Relaxed structures: Cmc21 Bi2SiO5(100) on Pbcn Rh2O3(100)

1 cell of Bi2SiO5(100) on 1 of Rh2O3(100), with [001] along [010]; the film is strained by −1.6% and −2.5% in the plane and +1.7% along its normal. The learned potential PET-MAD placed the film on the substrate, for up to three pairs of terminations. DFT then relaxed up to 6 Å on each side of the interface, with the rest of the substrate held and the rest of the film rigid, and the same atoms of each slab alone.

The interface (12 Bi, 72 O, 28 Rh and 6 Si atoms), relaxed in r2SCAN+rVV10:
118
Lattice="5.1769 0 0 0 5.3801 0 0 0 61.44" pbc="T T F"
O 0.542 2.039 6.816
O 4.633 4.729 6.811
Rh 1.216 0.198 7.148
Rh 3.956 2.888 7.148
O 2.855 1.347 7.814
O 2.316 4.039 7.816
Rh 1.309 2.517 8.636
Rh 3.863 5.207 8.633
O 0.551 0.578 8.991
O 4.617 3.267 8.991
O 3.131 0.615 10.416
O 2.042 3.305 10.417
Rh 3.873 2.517 10.746
Rh 1.302 5.207 10.746
O 0.26 1.342 11.516
O 4.917 4.032 11.518
Rh 3.881 0.164 12.29
Rh 1.295 2.854 12.29
O 3.137 2.079 12.613
O 2.039 4.769 12.613
O 0.549 2.079 14.042
O 4.628 4.769 14.042
Rh 1.293 0.164 14.365
Rh 3.884 2.854 14.365
O 2.85 1.345 15.138
O 2.327 4.035 15.138
Rh 1.293 2.526 15.912
Rh 3.884 5.216 15.912
O 0.549 0.611 16.235
O 4.628 3.301 16.235
O 3.137 0.611 17.663
O 2.039 3.301 17.663
Rh 3.881 2.526 17.987
Rh 1.295 5.216 17.987
O 0.262 1.345 18.76
O 4.915 4.035 18.76
Rh 3.881 0.164 19.533
Rh 1.295 2.854 19.533
O 3.137 2.079 19.857
O 2.039 4.769 19.857
O 0.549 2.079 21.285
O 4.628 4.769 21.285
Rh 1.293 0.164 21.609
Rh 3.884 2.854 21.609
O 2.85 1.345 22.382
O 2.327 4.035 22.382
Rh 1.293 2.526 23.155
Rh 3.884 5.216 23.155
O 0.549 0.611 23.479
O 4.628 3.301 23.479
O 3.137 0.611 24.907
O 2.039 3.301 24.907
Rh 3.881 2.526 25.23
Rh 1.295 5.216 25.23
O 0.263 1.347 25.997
O 4.916 4.035 26
Rh 3.881 0.167 26.767
Rh 1.297 2.852 26.772
O 3.134 2.07 27.105
O 2.043 4.771 27.109
O 0.566 2.069 28.512
O 4.622 4.796 28.503
Rh 1.306 0.161 28.863
Rh 3.889 2.829 28.853
O 2.326 4.012 29.642
O 2.858 1.326 29.699
Rh 1.269 2.514 30.382
Rh 3.913 5.12 30.387
O 4.649 3.314 30.699
O 0.533 0.613 30.754
O 1.68 3.112 32.283
O 3.548 5.104 32.414
Bi 1.366 5.213 32.744
Bi 3.848 2.979 33.116
O 5.099 4.308 34.45
O 2.549 3.155 34.817
O 0.815 1.157 35.431
O 3.401 0.752 35.484
Si 4.84 5.355 35.661
Si 2.249 1.905 35.779
O 4.941 4.729 37.145
O 2.256 2.345 37.33
Bi 4.739 2.35 38.246
Bi 2.15 4.778 38.245
O 0.923 3.528 39.539
O 3.512 3.601 39.539
O 0.923 0.837 39.584
O 3.511 0.911 39.585
Bi 2.149 2.09 40.877
Bi 4.738 5.038 40.877
O 5.037 1.805 42.003
O 2.451 5.327 42.007
Si 4.91 2.573 43.408
O 3.472 3.37 43.41
O 0.884 3.759 43.411
Si 2.321 4.556 43.41
O 5.039 1.798 44.809
O 2.451 5.327 44.814
Bi 2.15 2.088 45.94
Bi 4.739 5.04 45.942
O 0.923 0.838 47.235
O 3.512 0.911 47.234
O 0.923 3.527 47.279
O 3.511 3.601 47.28
Bi 4.738 2.348 48.572
Bi 2.149 4.78 48.573
O 2.323 2.345 49.578
O 4.912 4.792 49.578
Si 2.256 1.856 51.115
Si 4.845 5.279 51.116
O 3.388 0.651 51.382
O 0.8 1.104 51.383
O 2.568 3.037 52.163
O 5.156 4.1 52.165
Bi 4.504 2.542 53.674
Bi 1.916 4.593 53.672
O 1.155 2.923 54.583
O 3.743 4.211 54.583

The strained slab of Cmc21 Bi2SiO5(100) alone (12 Bi, 30 O and 6 Si atoms), relaxed in r2SCAN+rVV10:
48
Lattice="5.1769 0 0 0 5.3801 0 0 0 35.84" pbc="T T F"
O 1.132 3.385 6.645
Bi 0.676 5.371 7.035
O 2.7 0.082 7.438
Bi 3.118 3.343 7.556
O 4.935 4.57 8.822
O 2.386 3.199 9.459
O 0.837 1.154 10.078
Si 4.833 0.023 10.227
O 3.439 0.865 10.264
Si 2.223 1.931 10.439
O 4.972 4.583 11.606
O 2.211 2.439 11.967
Bi 4.688 2.359 12.847
Bi 2.099 4.787 12.845
O 0.872 3.537 14.14
O 3.461 3.61 14.139
O 0.872 0.846 14.184
O 3.46 0.92 14.185
Bi 2.098 2.099 15.478
Bi 4.687 5.047 15.477
O 4.986 1.814 16.603
O 2.4 5.336 16.608
Si 4.859 2.582 18.009
O 3.421 3.379 18.01
O 0.833 3.768 18.011
Si 2.27 4.565 18.011
O 4.988 1.807 19.41
O 2.4 5.336 19.415
Bi 2.099 2.096 20.541
Bi 4.688 5.049 20.542
O 0.872 0.847 21.835
O 3.461 0.92 21.835
O 0.872 3.536 21.88
O 3.46 3.61 21.88
Bi 4.687 2.357 23.173
Bi 2.098 4.789 23.173
O 2.272 2.353 24.178
O 4.861 4.801 24.178
Si 2.205 1.865 25.716
Si 4.794 5.288 25.717
O 3.337 0.66 25.982
O 0.749 1.113 25.983
O 2.517 3.046 26.763
O 5.105 4.109 26.766
Bi 4.453 2.55 28.274
Bi 1.865 4.602 28.273
O 1.104 2.932 29.183
O 3.692 4.22 29.183
